Crystal record: Ca2Fe2Pb2C (C2/m)

This crystal was built from Ca2Fe2Ge2C (C2/m; itself a constructed crystal) by replacing Ge by Pb.

How was it computed?
The geometry is from PBEsol (VASP, 520 eV cutoff) under symmetry constraints. Values from the machine-learned potential PET-OMat-S follow a separate relaxation.

Computing times, on virtual CPUs of a shared Intel Xeon server
Method | k-points | One run
PBEsol (VASP) | 11×11×7 | not given
r2SCAN (GPAW) | 11×11×7 | 20 min on 8 CPUs
TM (VASP) | 11×11×7 | not given
PET-OMat-S | n/a | under 1 s on 1 CPU
One run is the wall time to compute the 7-atom cell from scratch, at fixed geometry with those k-points, plus any analysis of its bands, orbitals and charges, which differs between methods.

The properties listed below are for a state with no moment on Fe. The formation energy's elemental references include diamond-cubic C. The density of states is a broadened average over interpolated bands, and can be 20% or more from the value at the Fermi level itself.

Where are the atoms?
The crystal is monoclinic (C2/m). Its primitive cell in extended XYZ format, in Å:
7
Lattice="5.6282 -2.0798 0.0931 5.6282 2.0798 0.0931 -4.5434 0 5.836" pbc="T T T"
C 0 0 0
Ca 1.771 0 4.374
Ca 4.942 0 1.649
Fe 1.688 0 0.448
Fe 5.025 0 5.574
Pb -1.319 0 4.182
Pb 8.032 0 1.84

What does the calculation predict?
Property | Method and value
Formation energy (eV/atom) | PBEsol gives −0.080, PET-OMat-S gives −0.053
Volume per atom (Å³) | PBEsol gives 19.77, PET-OMat-S gives 20.94
Bulk modulus (GPa) | PET-OMat-S gives 49
Density of states at E_F (states/eV per atom) | PBEsol gives 0.55

It has no band gap in PBEsol, and the states at the Fermi level are mainly Fe d.

What is known of its stability?
At 0 K, PET-OMat-S finds no imaginary vibration in a supercell of 56 atoms.